Relaxed crystal structures

Mg2CdZn2Te5 (I-4m2), relaxed in HSEsol:
{"group": "I-4m2", "cell": {"a": 4.432, "c": 31.71}, "sites": [["Mg", "4e", 0, 0, 0.1978], ["Cd", "2a", 0, 0, 0], ["Zn", "4e", 0, 0, 0.4007], ["Te", "2c", 0, 0.5, 0.25], ["Te", "4f", 0, 0.5, 0.0534], ["Te", "4f", 0, 0.5, 0.6455]]}

CaMg3CdTe5 (P1), relaxed in HSEsol:
{"group": "P1", "cell": {"a": 8.015, "b": 8.014, "c": 8.008, "alpha": 99.64, "beta": 99.73, "gamma": 131.57}, "sites": [["Cd", "1a", 0, 0, 0], ["Ca", "1a", 0.4036, 0.1969, 0.5941], ["Mg", "1a", 0.5994, 0.798, 0.3888], ["Mg", "1a", 0.8003, 0.3874, 0.1906], ["Mg", "1a", 0.2085, 0.598, 0.8006], ["Te", "1a", 0.1531, 0.4492, 0.0956], ["Te", "1a", 0.5614, 0.6764, 0.6958], ["Te", "1a", 0.7825, 0.2558, 0.4915], ["Te", "1a", 0.9182, 0.814, 0.278], ["Te", "1a", 0.3448, 0.0328, 0.9132]]}

Li2CdAl2Te5 (C2), relaxed in HSEsol:
{"group": "C2", "cell": {"a": 14.01, "b": 6.251, "c": 9.692, "beta": 135.09}, "sites": [["Cd", "2a", 0, 0, 0], ["Al", "4c", 0.199, -0.0342, 0.797], ["Li", "4c", 0.4026, -0.0268, 0.5964], ["Te", "2b", 0, 0.2002, 0.5], ["Te", "4c", 0.1104, 0.7201, 0.9083], ["Te", "4c", 0.2108, 0.2467, 0.3138]]}

Na2CdAl2Te5 (C2), relaxed in HSEsol:
{"group": "C2", "cell": {"a": 14.35, "b": 6.59, "c": 10.059, "beta": 134.83}, "sites": [["Cd", "2a", 0, 0, 0], ["Al", "4c", 0.2016, -0.0458, 0.8059], ["Na", "4c", 0.4141, -0.0264, 0.6029], ["Te", "2b", 0, 0.1451, 0.5], ["Te", "4c", 0.1281, 0.7353, 0.9388], ["Te", "4c", 0.2039, 0.2453, 0.2898]]}

Li2CdAl2Te5 (P1), relaxed in HSEsol:
{"group": "P1", "cell": {"a": 7.74, "b": 7.751, "c": 7.472, "alpha": 101.6, "beta": 97.93, "gamma": 132.3}, "sites": [["Cd", "1a", 0, 0, 0], ["Al", "1a", 0.4238, 0.2174, 0.6029], ["Al", "1a", 0.8159, 0.4116, 0.2066], ["Li", "1a", 0.5949, 0.7954, 0.4063], ["Li", "1a", 0.1976, 0.5979, 0.8021], ["Te", "1a", 0.1437, 0.4563, 0.1065], ["Te", "1a", 0.5316, 0.6239, 0.6956], ["Te", "1a", 0.7467, 0.2525, 0.4916], ["Te", "1a", 0.966, 0.8524, 0.3232], ["Te", "1a", 0.3827, 0.073, 0.9005]]}

BaMg2CdTe4 (I-42m), relaxed in HSEsol:
{"group": "I-42m", "cell": {"a": 7.63, "c": 9.114}, "sites": [["Ba", "2a", 0, 0, 0], ["Cd", "2b", 0, 0, 0.5], ["Mg", "4d", 0, 0.5, 0.25], ["Te", "8i", 0.2126, 0.2126, 0.3282]]}

Li2CdAl2Te5 (Cm), relaxed in HSEsol:
{"group": "Cm", "cell": {"a": 22.657, "b": 4.304, "c": 6.401, "beta": 106.18}, "sites": [["Cd", "2a", 0, 0, 0], ["Li", "2a", 0.2062, 0, 0.1997], ["Li", "2a", 0.4016, 0, 0.3888], ["Al", "2a", 0.6071, 0, 0.6138], ["Al", "2a", 0.8033, 0, 0.7978], ["Te", "2a", 0.1061, 0, 0.367], ["Te", "2a", 0.304, 0, 0.5596], ["Te", "2a", 0.5068, 0, 0.7297], ["Te", "2a", 0.7049, 0, 0.94], ["Te", "2a", 0.8957, 0, 0.1392]]}

LiAlTe2 (P-4m2), relaxed in HSEsol:
{"group": "P-4m2", "cell": {"a": 4.223, "c": 6.48}, "sites": [["Al", "1a", 0, 0, 0], ["Li", "1c", 0.5, 0.5, 0.5], ["Te", "2g", 0, 0.5, 0.2395]]}

Li2CdAl2Te5 (P3m1), relaxed in HSEsol:
{"group": "P3m1", "cell": {"a": 4.289, "c": 17.785}, "sites": [["Te", "1a", 0, 0, 0], ["Al", "1b", "1/3", "2/3", 0.0632], ["Te", "1b", "1/3", "2/3", 0.2048], ["Cd", "1c", "2/3", "1/3", 0.2906], ["Te", "1a", 0, 0, 0.3884], ["Li", "1b", "1/3", "2/3", 0.4431], ["Li", "1a", 0, 0, 0.55], ["Te", "1b", "1/3", "2/3", 0.5981], ["Al", "1b", "1/3", "2/3", 0.7379], ["Te", "1c", "2/3", "1/3", 0.8012]]}
